Relaxed point defects in RbAc4Sb3S2 (R3m)

Each is one defect in a periodic cell, named by the atoms that it adds and removes. Nearby atoms may have rearranged, and its site needn't be the most stable one. Unless it was free, the lattice is the bulk crystal's, which may come from another functional.

One S vacancy (Ac28Rb7S13Sb21, charge +2), loosely relaxed in r2SCAN+rVV10:
69
Lattice="-9.2929 -8.0479 0 2.3232 -12.0718 0 0 -2.6826 19.6255" pbc="T T T"
Rb -4.447 -15.984 0.093
Rb -6.956 -12.085 0.061
Rb -2.322 -12.053 0.062
Rb -4.666 -8.057 0.063
Rb -0.199 -7.933 0.094
Rb -2.324 -4.023 0.067
Rb -0.001 -0.229 0.096
S -6.97 -17.438 2.104
S -4.631 -13.41 2.234
S -0.002 -13.427 2.235
S -6.972 -9.407 2.235
S -2.335 -9.384 2.232
S -4.637 -5.361 2.232
S -0.007 -5.36 2.231
Ac -6.969 -14.763 3.663
Ac -2.315 -14.751 3.71
Ac -4.646 -10.73 3.695
Ac 0.007 -10.724 3.662
Ac -6.979 -6.702 3.662
Ac -2.331 -6.701 3.703
Ac -0.001 -2.693 3.709
Sb -6.972 -20.11 5.7
Sb -4.658 -16.098 5.704
Sb -6.967 -12.084 5.713
Sb -2.314 -12.066 5.712
Sb -4.653 -8.038 5.705
Sb 0 -8.049 5.698
Sb -2.324 -4.033 5.727
Ac -6.981 -17.433 7.698
Ac -4.64 -13.413 7.701
Ac 0.007 -13.418 7.703
Ac -6.964 -9.382 7.696
Ac -2.323 -9.389 7.699
Ac -4.657 -5.364 7.705
Ac 0.009 -5.369 7.706
Sb -4.67 -18.763 9.72
Sb -6.966 -14.757 9.736
Sb -2.317 -14.761 9.733
Sb -0.005 -10.753 9.722
Sb -4.642 -10.726 9.73
Sb -2.324 -6.709 9.731
Sb 0.027 -2.677 9.721
Ac -6.97 -20.122 11.733
Ac -4.652 -16.076 11.715
Ac -6.944 -12.075 11.716
Ac -2.337 -12.093 11.712
Ac 0.003 -8.082 11.676
Ac -4.679 -8.029 11.675
Ac -2.291 -4.007 11.678
Sb -2.253 -17.394 13.712
Sb -2.398 -9.362 13.709
Sb 0.009 -5.448 13.712
Sb -6.969 -17.483 13.799
Sb -4.644 -13.417 13.764
Sb 0.037 -13.398 13.793
Sb -7.001 -9.372 13.797
Ac -4.424 -18.653 15.641
Ac -0.223 -10.608 15.644
Ac 0.001 -2.939 15.641
Ac -6.931 -14.814 15.797
Ac -2.29 -14.695 15.798
Ac -4.716 -10.739 15.799
Ac -2.322 -6.708 15.808
S -4.609 -16.125 17.244
S 0.031 -16.091 17.243
S -7.015 -12.091 17.247
S -2.319 -12.028 17.247
S -0.013 -8.081 17.239
S -4.67 -8.027 17.243

One Sb vacancy (Ac28Rb7S14Sb20, charge +3), relaxed in r2SCAN+rVV10:
69
Lattice="-9.2929 -8.0479 0 2.3232 -12.0718 0 0 -2.6826 19.6255" pbc="T T T"
Rb -2.31 -12.077 0.047
Rb -2.326 -4.013 0.047
Rb -4.674 -16.079 0.089
Rb -6.971 -12.107 0.089
Rb 2.314 -12.084 0.051
Rb -4.648 -8.048 0.062
Rb 0.023 -8.03 0.091
S -6.97 -17.435 2.22
S -4.649 -13.413 2.226
S -0.001 -13.418 2.223
S -6.972 -9.397 2.224
S -2.32 -9.394 2.225
S -4.646 -5.358 2.22
S -0.001 -5.365 2.224
Ac -6.974 -14.754 3.684
Ac -2.325 -14.753 3.669
Ac -4.646 -10.726 3.664
Ac 0.003 -10.733 3.67
Ac -6.968 -6.704 3.664
Ac -2.328 -6.707 3.665
Ac -0.001 -2.677 3.668
Sb -6.962 -20.117 5.702
Sb -4.651 -16.091 5.702
Sb -6.974 -12.069 5.71
Sb -2.324 -12.072 5.707
Sb -0.007 -8.053 5.702
Sb -4.649 -8.045 5.708
Sb -2.323 -4.024 5.712
Ac -6.97 -17.433 7.678
Ac -4.649 -13.4 7.673
Ac 0.01 -13.4 7.654
Ac -6.957 -9.392 7.677
Ac -2.331 -9.397 7.676
Ac -4.657 -5.359 7.655
Ac 0.005 -5.377 7.658
Sb -4.666 -18.771 9.748
Sb -6.967 -14.776 9.747
Sb -2.291 -14.747 9.709
Sb -4.644 -10.731 9.717
Sb 0.02 -10.723 9.743
Sb -2.348 -6.687 9.711
Sb -0.009 -2.711 9.711
Ac -6.979 -20.247 11.591
Ac -4.534 -16.035 11.587
Ac -0.107 -7.978 11.585
Ac -6.947 -12.085 11.713
Ac -2.322 -12.046 11.714
Ac -4.666 -8.063 11.716
Ac -2.321 -4.027 11.743
Sb -2.387 -17.45 13.732
Sb -4.682 -13.473 13.732
Sb 0.019 -13.356 13.732
Sb -2.247 -9.398 13.734
Sb -7.003 -9.328 13.737
Sb 0.043 -5.415 13.73
Ac -4.646 -10.732 15.744
Ac -2.349 -14.813 15.775
Ac -2.267 -6.702 15.77
Ac -0.04 -2.637 15.775
Ac -4.488 -18.877 15.911
Ac -6.968 -14.568 15.907
Ac -0.164 -10.827 15.914
S -6.975 -20.042 17.155
S -4.719 -16.14 17.153
S -0.001 -16.099 17.208
S 0.07 -8.087 17.152
S -2.371 -12.097 17.259
S -6.971 -12.022 17.254
S -4.604 -8.076 17.255

One Sb vacancy (Ac28Rb7S14Sb20, charge +1), relaxed in r2SCAN+rVV10:
69
Lattice="-9.2929 -8.0479 0 2.3232 -12.0718 0 0 -2.6826 19.6255" pbc="T T T"
Rb -4.658 -16.09 0.028
Rb -6.969 -12.091 0.04
Rb -2.321 -12.078 0.015
Rb -4.649 -8.053 0.012
Rb 0.011 -8.043 0.03
Rb -2.323 -4.024 0.016
Rb -0.003 -0.009 0.016
S -6.969 -17.438 2.208
S -4.645 -13.416 2.214
S 0.002 -13.413 2.212
S -6.968 -9.392 2.213
S -2.325 -9.394 2.21
S -4.649 -5.368 2.208
S 0.003 -5.368 2.213
Ac -6.968 -14.758 3.68
Ac -2.322 -14.757 3.669
Ac -4.646 -10.731 3.671
Ac -0.001 -10.727 3.672
Ac -6.974 -6.709 3.673
Ac -2.325 -6.709 3.669
Ac 0 -2.684 3.671
Sb -6.981 -20.123 5.704
Sb -4.639 -16.102 5.704
Sb -6.97 -12.073 5.711
Sb -2.324 -12.072 5.709
Sb -4.649 -8.045 5.706
Sb -0.003 -8.036 5.703
Sb -2.325 -4.027 5.706
Ac -6.972 -17.437 7.7
Ac -4.643 -13.422 7.71
Ac -0.008 -13.419 7.716
Ac -6.976 -9.385 7.712
Ac -2.317 -9.383 7.71
Ac -4.637 -5.368 7.717
Ac 0 -5.354 7.714
Sb -4.657 -18.771 9.725
Sb -6.976 -14.764 9.738
Sb -2.336 -14.782 9.742
Sb -4.642 -10.728 9.714
Sb 0.004 -10.733 9.732
Sb -2.295 -6.717 9.747
Sb -0.004 -2.649 9.737
Ac -6.967 -20.109 11.729
Ac -4.652 -16.094 11.719
Ac -6.971 -12.063 11.723
Ac -2.329 -12.084 11.728
Ac 0.007 -8.055 11.727
Ac -4.645 -8.043 11.725
Ac -2.318 -4.022 11.729
Sb -2.34 -17.42 13.725
Sb -4.674 -13.437 13.729
Sb 0.028 -13.394 13.733
Sb -6.988 -9.371 13.731
Sb -2.309 -9.402 13.726
Sb 0.019 -5.392 13.733
Ac -4.629 -18.785 15.775
Ac -2.32 -14.757 15.768
Ac -6.973 -14.727 15.793
Ac -4.648 -10.727 15.754
Ac -0.024 -10.739 15.782
Ac -2.321 -6.702 15.764
Ac -0.01 -2.685 15.772
S -6.969 -20.089 17.182
S -4.666 -16.107 17.194
S -0.006 -16.099 17.229
S -6.962 -12.118 17.217
S -2.292 -12.037 17.205
S 0.018 -8.061 17.203
S -4.696 -8.033 17.204

One Sb vacancy (Ac28Rb7S14Sb20, charge +2, atomic moments summing to 0.2 μB), relaxed in r2SCAN+rVV10:
69
Lattice="-9.2929 -8.0479 0 2.3232 -12.0718 0 0 -2.6826 19.6255" pbc="T T T"
Rb -2.313 -12.077 0.034
Rb -4.649 -8.051 0.042
Rb -2.325 -4.019 0.034
Rb -0.005 -0.014 0.039
Rb -4.665 -16.085 0.059
Rb -6.969 -12.099 0.062
Rb 0.016 -8.037 0.061
S -6.97 -17.439 2.22
S -4.644 -13.415 2.224
S 0 -13.418 2.221
S -6.97 -9.396 2.223
S -2.322 -9.394 2.222
S -4.647 -5.363 2.218
S 0 -5.365 2.222
Ac -6.971 -14.755 3.684
Ac -2.324 -14.756 3.677
Ac -4.645 -10.729 3.674
Ac 0 -10.732 3.678
Ac -6.97 -6.706 3.675
Ac -2.325 -6.707 3.674
Ac -0.002 -2.68 3.678
Sb -6.97 -20.119 5.706
Sb -4.649 -16.094 5.708
Sb -6.971 -12.071 5.712
Sb -2.324 -12.073 5.71
Sb -4.648 -8.046 5.709
Sb -0.003 -8.047 5.708
Sb -2.325 -4.025 5.715
Ac -6.969 -17.438 7.694
Ac -4.647 -13.406 7.692
Ac 0 -13.407 7.686
Ac -6.964 -9.387 7.693
Ac -2.327 -9.395 7.693
Ac -4.647 -5.367 7.687
Ac 0.004 -5.361 7.687
Sb -4.656 -18.773 9.734
Sb -6.972 -14.769 9.74
Sb -2.323 -14.766 9.727
Sb -4.646 -10.729 9.718
Sb 0.011 -10.728 9.736
Sb -2.311 -6.706 9.731
Sb -0.006 -2.672 9.726
Ac -6.97 -20.166 11.661
Ac -4.601 -16.076 11.656
Ac -6.961 -12.075 11.715
Ac -2.325 -12.062 11.715
Ac -4.657 -8.053 11.717
Ac -0.039 -8.024 11.662
Ac -2.32 -4.023 11.733
Sb -2.362 -17.436 13.726
Sb -4.675 -13.451 13.726
Sb 0.021 -13.375 13.73
Sb -6.99 -9.352 13.729
Sb -2.282 -9.4 13.727
Sb 0.025 -5.399 13.728
Ac -4.571 -18.826 15.827
Ac -2.335 -14.784 15.769
Ac -6.973 -14.662 15.832
Ac -0.084 -10.775 15.835
Ac -4.649 -10.729 15.754
Ac -2.296 -6.702 15.764
Ac -0.022 -2.661 15.771
S -6.972 -20.068 17.167
S -4.691 -16.12 17.171
S -0.002 -16.097 17.212
S -6.969 -12.086 17.224
S -2.318 -12.062 17.221
S 0.038 -8.071 17.177
S -4.664 -8.043 17.218

One Ac vacancy (Ac27Rb7S14Sb21, charge -3), relaxed in r2SCAN+rVV10:
69
Lattice="-9.2929 -8.0479 0 2.3232 -12.0718 0 0 -2.6826 19.6255" pbc="T T T"
Rb -4.639 -16.081 0.042
Rb -9.244 -8.068 0.048
Rb -4.654 -8.059 0.039
Rb -2.307 -4.032 0.041
Rb -2.358 -12.104 0.05
Rb 0.001 -8 0.051
S -6.97 -17.435 2.278
S -4.586 -13.451 2.338
S 0.011 -13.416 2.281
S -2.32 -9.398 2.28
S -6.964 -9.33 2.336
S -4.642 -5.369 2.284
S -0.049 -5.401 2.335
Ac -2.308 -14.759 3.735
Ac -6.966 -14.727 3.678
Ac -4.666 -10.747 3.678
Ac 0.004 -10.732 3.715
Ac -6.969 -6.699 3.734
Ac -2.325 -6.714 3.734
Ac 0.029 -2.698 3.678
Sb -6.979 -20.129 5.739
Sb -4.65 -16.088 5.749
Sb -6.966 -12.072 5.738
Sb -2.319 -12.065 5.739
Sb -4.649 -8.063 5.747
Sb 0.01 -8.055 5.737
Sb -2.305 -4.022 5.751
Ac -6.967 -17.438 7.762
Ac -4.641 -13.415 7.767
Ac 0 -13.416 7.78
Ac -6.975 -9.39 7.772
Ac -2.319 -9.393 7.767
Ac -4.64 -5.367 7.766
Ac 0.012 -5.374 7.766
Sb -4.645 -18.766 9.737
Sb -6.961 -14.754 9.745
Sb -2.334 -14.762 9.745
Sb -4.656 -10.737 9.732
Sb 0.004 -10.715 9.743
Sb -2.307 -6.712 9.735
Sb 0.013 -2.693 9.742
Ac -6.972 -20.112 11.791
Ac -4.674 -16.089 11.846
Ac -6.961 -12.104 11.847
Ac -2.33 -12.077 11.79
Ac -4.643 -8.051 11.763
Ac 0.027 -8.031 11.843
Ac -2.314 -4.032 11.793
Sb -2.328 -17.458 13.715
Sb 0 -13.415 13.728
Sb -6.949 -9.383 13.716
Sb -2.332 -9.374 13.714
Sb -6.982 -17.464 13.761
Sb -4.614 -13.406 13.757
Sb -0.016 -5.338 13.761
Ac -4.643 -18.766 15.808
Ac -2.317 -14.793 15.802
Ac -4.657 -10.73 15.808
Ac -0.04 -10.722 15.8
Ac -2.314 -6.72 15.809
Ac 0.029 -2.655 15.803
Rb -6.97 -14.756 16.387
S -4.649 -8.046 17.222
S -7.018 -20.057 17.268
S 0.073 -16.084 17.268
S -2.354 -12.142 17.271
S -4.15 -16.385 17.42
S -6.966 -11.501 17.417
S -0.506 -8.337 17.42

One interstitial S atom (Ac28Rb7S15Sb21, charge -2), loosely relaxed in r2SCAN+rVV10:
71
Lattice="-9.2929 -8.0479 0 2.3232 -12.0718 0 0 -2.6826 19.6255" pbc="T T T"
Rb -4.575 -16.041 0.007
Rb -2.306 -12.159 0.009
Rb -2.405 -3.997 0.01
S -6.972 -17.432 2.22
S -4.653 -13.412 2.221
S 0.009 -13.413 2.222
S -6.969 -9.393 2.221
S -2.307 -9.392 2.22
S -4.646 -5.379 2.223
S -0.005 -5.38 2.218
Ac -4.641 -10.731 3.65
Ac -6.971 -14.751 3.656
Ac -2.324 -14.756 3.665
Ac 0.008 -10.735 3.66
Ac -6.969 -6.707 3.655
Ac -2.326 -6.712 3.661
Ac -0.003 -2.686 3.65
Sb -6.969 -20.123 5.678
Sb -4.653 -16.1 5.68
Sb -6.971 -12.069 5.67
Sb -2.323 -12.068 5.68
Sb -4.646 -8.051 5.679
Sb 0.001 -8.05 5.68
Sb -2.321 -4.024 5.68
Ac -6.975 -17.445 7.717
Ac -4.653 -13.416 7.704
Ac 0.001 -13.413 7.716
Ac -6.967 -9.397 7.705
Ac -2.317 -9.39 7.718
Ac -4.645 -5.368 7.705
Ac 0.007 -5.362 7.707
Sb -4.648 -18.797 9.674
Sb -6.973 -14.754 9.685
Sb -2.34 -14.746 9.673
Sb -4.645 -10.739 9.683
Sb 0 -10.735 9.703
Sb -2.306 -6.695 9.677
Sb 0.007 -2.678 9.684
Ac -4.666 -16.137 11.722
Ac -4.604 -8.046 11.72
Ac -2.347 -3.992 11.72
Ac -6.962 -20.128 11.765
Ac -6.97 -12.075 11.76
Ac -2.335 -12.08 11.768
Ac 0.002 -8.043 11.765
Sb -2.324 -17.435 13.616
Sb -6.961 -17.461 13.721
Sb -4.644 -13.518 13.665
Sb -0.021 -13.413 13.719
Sb -2.311 -9.373 13.72
Sb -6.879 -9.333 13.665
Sb -0.091 -5.318 13.66
Ac -7.127 -14.714 15.679
Ac -4.606 -10.886 15.679
Ac -9.179 -10.616 15.678
Ac -0.001 -10.732 15.77
Ac -4.482 -18.672 15.926
Ac -2.317 -14.95 15.924
Ac -2.5 -6.616 15.925
S -6.927 -20.033 17.241
S -5.044 -15.865 17.229
S 0.406 -15.878 17.225
S -2.273 -12.154 17.244
S -6.97 -12.074 17.187
S -4.674 -8.509 17.233
S -0.1 -8.051 17.242
S -2.319 -17.435 17.532
Rb -7.061 -14.725 19.57
Rb -4.632 -10.825 19.572
Rb -9.217 -10.674 19.567
Rb 0.004 -10.736 19.598

One interstitial Sb atom (Ac28Rb7S14Sb22, charge +1), relaxed in r2SCAN+rVV10:
71
Lattice="-9.2929 -8.0479 0 2.3232 -12.0718 0 0 -2.6826 19.6255" pbc="T T T"
Rb -6.974 -12.059 0.02
Rb -2.305 -12.064 0.019
Rb -4.649 -8.076 0.031
Rb -0.022 -8.045 0.043
Rb -2.309 -4.025 0.038
Rb -0.008 -0.028 0.043
Rb -4.641 -16.096 0.378
S -6.975 -17.444 2.231
S -4.644 -13.398 2.224
S -0.002 -13.415 2.199
S -6.966 -9.386 2.202
S -2.32 -9.387 2.196
S -4.635 -5.369 2.232
S 0.006 -5.361 2.197
Ac -4.639 -10.718 3.643
Ac -0.006 -10.732 3.646
Ac -2.313 -6.703 3.641
Ac 0.003 -2.678 3.637
Ac -6.983 -14.744 3.666
Ac -2.309 -14.74 3.672
Ac -6.968 -6.72 3.67
Sb -6.979 -20.123 5.66
Sb -4.651 -16.088 5.658
Sb -6.964 -12.063 5.657
Sb -2.323 -12.06 5.67
Sb -4.629 -8.042 5.663
Sb -0.009 -8.045 5.66
Sb -2.315 -4.013 5.662
Ac -6.982 -17.442 7.643
Ac -4.643 -13.414 7.648
Ac -6.952 -9.382 7.633
Ac 0.01 -5.357 7.631
Ac -4.646 -5.35 7.64
Ac 0.003 -13.403 7.655
Ac -2.321 -9.383 7.654
Sb -4.654 -18.772 9.564
Sb -6.979 -14.756 9.644
Sb -2.312 -6.671 9.641
Sb 0.04 -2.679 9.634
Sb -2.313 -14.733 9.658
Sb -4.641 -10.749 9.657
Sb -0.026 -10.719 9.676
Ac -7.004 -20.114 11.591
Ac -4.635 -16.073 11.579
Ac -6.955 -12.122 11.633
Ac -4.595 -8.064 11.563
Ac -0.056 -8.006 11.644
Ac -2.256 -3.955 11.621
Ac -2.327 -12.069 11.705
Sb -4.607 -18.736 13.52
Sb -7.199 -17.383 13.728
Sb -2.056 -17.397 13.68
Sb -4.65 -13.442 13.695
Sb 0.004 -13.402 13.708
Sb -2.354 -9.381 13.711
Sb 0.023 -5.32 13.703
Sb -7 -9.533 13.75
Ac -2.326 -14.751 15.755
Ac -6.985 -14.712 15.767
Ac -4.62 -10.764 15.778
Ac -0.061 -10.754 15.793
Ac -2.262 -6.752 15.799
Ac -0.072 -2.712 15.803
Ac -4.69 -18.83 16.538
S -0.033 -16.131 17.233
S -6.987 -12.057 17.223
S -2.347 -12.111 17.237
S 0.029 -8.067 17.249
S -4.651 -16.015 17.347
S -7.113 -20.205 17.422
S -4.554 -8.124 17.386

One interstitial Sb atom (Ac28Rb7S14Sb22, charge +3), loosely relaxed in r2SCAN+rVV10:
71
Lattice="-9.2929 -8.0479 0 2.3232 -12.0718 0 0 -2.6826 19.6255" pbc="T T T"
Rb -4.64 -16.088 0.019
Rb -6.977 -12.063 0.015
Rb -2.313 -12.076 0.016
Rb 2.319 -12.068 0.019
Rb 0.004 -8.048 0.014
Rb -2.322 -4.014 0.032
S -6.967 -17.431 2.175
S -4.649 -13.413 2.167
S 0.001 -13.394 2.169
S -6.97 -9.376 2.166
S -2.312 -9.39 2.162
S -4.66 -5.365 2.168
S 0.019 -5.368 2.173
Ac -4.64 -10.72 3.543
Ac -6.968 -14.754 3.568
Ac -2.319 -14.756 3.581
Ac 0.005 -10.724 3.571
Ac -6.968 -6.7 3.568
Ac -2.32 -6.698 3.572
Ac -0.003 -2.678 3.578
Sb -2.319 -4.022 5.515
Sb -6.94 -20.091 5.63
Sb -4.684 -16.072 5.635
Sb -6.927 -12.056 5.617
Sb -2.343 -12.038 5.618
Sb -4.655 -8.075 5.617
Sb -0.003 -8.081 5.632
Ac 0.003 -13.295 7.48
Ac -4.771 -5.417 7.49
Ac 0.135 -5.434 7.485
Ac -4.646 -13.388 7.607
Ac -6.951 -9.386 7.6
Ac -2.335 -9.396 7.601
Ac -6.969 -17.436 7.672
Sb -2.315 -4.029 9.119
Sb -4.673 -18.831 9.693
Sb -6.907 -14.739 9.693
Sb -4.651 -10.716 9.7
Sb -0.038 -10.69 9.681
Sb -2.378 -14.747 9.794
Sb -2.318 -6.725 9.822
Sb 0.049 -2.68 9.797
Ac -7.016 -20.071 11.807
Ac -4.685 -16.167 11.821
Ac -6.894 -12.14 11.816
Ac -2.303 -11.995 11.803
Ac -4.744 -8.075 11.814
Ac 0.084 -8.056 11.814
Ac -2.327 -4.038 12.332
Sb -4.601 -13.448 13.743
Sb -7.023 -9.412 13.744
Sb -2.316 -9.34 13.733
Sb -2.406 -17.499 13.843
Sb -6.97 -17.45 13.8
Sb -0.013 -13.322 13.836
Sb 0.096 -5.409 13.839
Ac -4.649 -10.735 15.788
Ac -4.686 -18.826 15.871
Ac -6.914 -14.772 15.868
Ac -2.342 -14.752 15.874
Ac -0.024 -10.687 15.864
Ac -2.323 -6.733 15.878
Ac 0.014 -2.678 15.873
S -0.001 -16.099 17.244
S -6.949 -12.068 17.243
S -2.348 -12.057 17.241
S -4.652 -8.074 17.242
S -7.013 -20.125 17.275
S -4.628 -16.128 17.279
S 0.016 -8.018 17.274
Rb -4.647 -10.72 19.608

One interstitial Sb atom (Ac28Rb7S14Sb22, charge -1), loosely relaxed in r2SCAN+rVV10:
71
Lattice="-9.2929 -8.0479 0 2.3232 -12.0718 0 0 -2.6826 19.6255" pbc="T T T"
Rb -2.361 -4.042 0.033
Rb -4.744 -16.256 0.105
Rb -1.925 -11.599 0.166
S -6.999 -17.448 2.238
S -4.681 -13.382 2.227
S 0.053 -13.382 2.25
S -6.962 -9.382 2.215
S -4.653 -5.389 2.23
S 0.004 -5.356 2.216
S -2.309 -9.289 2.304
Ac -2.333 -14.728 3.602
Ac -6.964 -14.739 3.671
Ac -4.645 -10.723 3.667
Ac 0.011 -10.715 3.714
Ac -6.968 -6.709 3.678
Ac -2.325 -6.662 3.701
Ac 0.006 -2.674 3.669
Sb -6.964 -20.12 5.697
Sb -4.637 -16.09 5.672
Sb -6.971 -12.066 5.687
Sb -2.329 -12.075 5.679
Sb -4.65 -8.047 5.696
Sb 0.003 -8.036 5.702
Sb -2.333 -3.996 5.679
Ac -6.959 -17.44 7.7
Ac -4.65 -13.421 7.695
Ac -0.004 -13.416 7.7
Ac -6.964 -9.399 7.705
Ac -2.321 -9.398 7.708
Ac -4.637 -5.363 7.691
Ac -0.008 -5.361 7.697
Sb -4.63 -18.794 9.671
Sb -6.977 -14.765 9.678
Sb -2.33 -14.756 9.677
Sb -4.646 -10.75 9.689
Sb 0.008 -10.747 9.687
Sb -2.313 -6.718 9.684
Sb -0.008 -2.686 9.681
Ac -6.935 -20.13 11.708
Ac -4.653 -16.139 11.693
Ac -6.996 -12.094 11.705
Ac -2.324 -12.089 11.717
Ac -4.63 -8.071 11.714
Ac 0.002 -8.08 11.724
Ac -2.339 -4.036 11.698
Sb -2.331 -17.449 13.62
Sb -4.699 -13.479 13.636
Sb -6.949 -17.481 13.698
Sb 0.06 -13.414 13.676
Sb -6.936 -9.42 13.679
Sb -2.312 -9.422 13.69
Sb -0.061 -5.39 13.674
Ac -2.316 -14.685 15.625
Ac -7.078 -14.774 15.687
Ac -4.642 -10.848 15.682
Ac 0.031 -10.732 15.747
Ac 0.029 -2.705 15.722
Ac -4.543 -18.821 15.802
Ac -2.438 -6.73 15.786
S -6.96 -20.162 17.216
S -5.058 -16.206 17.237
S -6.956 -12.128 17.197
S -2.274 -12.08 17.19
S -4.583 -8.404 17.199
S -0.064 -8.084 17.208
S -2.036 -4.142 17.261
Sb -2.638 -16.869 17.874
Rb -6.98 -14.732 19.609
Rb -9.233 -10.778 19.602
Rb -4.633 -10.747 19.603
Rb 0.033 -10.628 19.612

One interstitial Sb atom (Ac28Rb7S14Sb22, charge +2, atomic moments summing to 0.5 μB), loosely relaxed in r2SCAN+rVV10:
71
Lattice="-9.2929 -8.0479 0 2.3232 -12.0718 0 0 -2.6826 19.6255" pbc="T T T"
Rb -6.969 -12.064 0.043
Rb -2.311 -12.067 0.044
Rb -4.65 -8.062 0.054
Rb -0.01 -8.046 0.061
Rb -2.314 -4.028 0.056
Rb -0.006 -0.013 0.059
Rb -4.64 -16.088 0.364
S -6.968 -17.438 2.233
S -4.645 -13.403 2.228
S -0.001 -13.415 2.204
S -6.966 -9.385 2.207
S -2.319 -9.387 2.204
S -4.641 -5.364 2.233
S 0.007 -5.36 2.202
Ac -4.64 -10.719 3.642
Ac -0.002 -10.731 3.645
Ac -2.314 -6.701 3.64
Ac 0.003 -2.677 3.638
Ac -6.983 -14.741 3.671
Ac -2.308 -14.739 3.675
Ac -6.968 -6.721 3.674
Sb -6.977 -20.123 5.664
Sb -4.651 -16.087 5.66
Sb -6.964 -12.063 5.662
Sb -2.324 -12.06 5.672
Sb -4.628 -8.041 5.666
Sb -0.008 -8.048 5.665
Sb -2.315 -4.015 5.665
Ac -6.977 -17.442 7.625
Ac -4.643 -13.412 7.63
Ac 0.003 -13.4 7.63
Ac -6.954 -9.384 7.617
Ac -2.323 -9.388 7.634
Ac 0.009 -5.358 7.609
Ac -4.645 -5.348 7.622
Sb -4.646 -18.777 9.555
Sb -6.986 -14.749 9.65
Sb -2.305 -6.681 9.644
Sb 0.021 -2.689 9.639
Sb -2.303 -14.732 9.66
Sb -4.646 -10.753 9.662
Sb -0.027 -10.718 9.672
Ac -4.636 -16.051 11.546
Ac -4.584 -8.079 11.546
Ac -7.019 -20.127 11.563
Ac -6.961 -12.112 11.625
Ac -0.046 -8.018 11.629
Ac -2.269 -3.978 11.613
Ac -2.327 -12.071 11.699
Sb -4.62 -18.749 13.463
Sb -2.14 -17.394 13.735
Sb -4.666 -13.423 13.698
Sb -0.002 -13.427 13.713
Sb -2.318 -9.379 13.714
Sb 0.004 -5.344 13.709
Sb -7.127 -17.388 13.766
Sb -6.991 -9.495 13.787
Ac -6.971 -14.687 15.798
Ac -2.344 -14.731 15.788
Ac -4.601 -10.762 15.801
Ac -0.061 -10.778 15.817
Ac -2.253 -6.77 15.821
Ac -0.094 -2.726 15.819
Ac -4.681 -18.829 16.483
S -0.052 -16.135 17.217
S -6.982 -12.034 17.206
S 0.044 -8.075 17.226
S -4.658 -16.03 17.336
S -2.343 -12.101 17.251
S -7.09 -20.195 17.388
S -4.564 -8.111 17.359

One interstitial Rb atom (Ac28Rb8S14Sb21, charge +1), relaxed in r2SCAN+rVV10:
71
Lattice="-9.2929 -8.0479 0 2.3232 -12.0718 0 0 -2.6826 19.6255" pbc="T T T"
Rb -5.112 -16.363 0.012
Rb -6.875 -12.069 0.018
Rb -2.35 -11.54 0.01
Rb -4.699 -7.965 0.015
Rb -0.005 -8.05 0.031
Rb -1.849 -4.276 0.014
Rb -0.045 -0.083 0.017
S -0.052 -13.45 2.149
S -4.593 -13.447 2.152
S -6.968 -9.393 2.214
S -4.646 -5.308 2.151
S -7.028 -17.491 2.274
S -2.337 -9.318 2.272
S 0.072 -5.395 2.275
Ac -6.946 -14.769 3.716
Ac -2.324 -14.755 3.721
Ac -4.656 -10.735 3.694
Ac -0.025 -10.746 3.715
Ac -6.963 -6.714 3.692
Ac -2.323 -6.682 3.714
Ac 0.002 -2.673 3.692
Sb -6.973 -20.125 5.696
Sb -4.638 -16.112 5.711
Sb -6.968 -12.072 5.699
Sb -2.34 -12.074 5.712
Sb -4.65 -8.045 5.695
Sb 0 -8.049 5.706
Sb -2.318 -4.012 5.707
Ac -6.974 -17.443 7.714
Ac -4.647 -13.421 7.723
Ac 0 -13.41 7.721
Ac -6.969 -9.388 7.715
Ac -2.322 -9.389 7.714
Ac -4.637 -5.37 7.724
Ac 0.001 -5.371 7.717
Sb -4.647 -18.777 9.704
Sb -6.969 -14.759 9.708
Sb -2.317 -14.76 9.712
Sb -4.646 -10.733 9.706
Sb 0.001 -10.732 9.713
Sb -2.32 -6.716 9.712
Sb 0.002 -2.685 9.705
Ac -6.965 -20.123 11.711
Ac -4.644 -16.096 11.715
Ac -6.97 -12.074 11.713
Ac -2.326 -12.073 11.71
Ac -4.656 -8.05 11.712
Ac 0.003 -8.049 11.716
Ac -2.315 -4.034 11.714
Sb -6.963 -17.434 13.707
Sb -2.32 -17.439 13.716
Sb -4.643 -13.405 13.718
Sb 0.003 -13.423 13.707
Sb -6.976 -9.395 13.719
Sb -2.331 -9.39 13.705
Sb 0.011 -5.373 13.722
Ac -4.662 -18.787 15.72
Ac -6.947 -14.755 15.749
Ac -2.321 -14.743 15.721
Ac -4.659 -10.716 15.749
Ac 0 -10.733 15.726
Ac -2.312 -6.721 15.721
Ac -0.006 -2.706 15.749
S -7.011 -20.157 17.191
S -6.97 -12.072 17.225
S -2.336 -12.018 17.191
S 0.051 -8.064 17.193
S -4.598 -16.119 17.271
S -0.045 -16.128 17.267
S -4.653 -7.993 17.268
Rb -2.322 -17.441 19.324
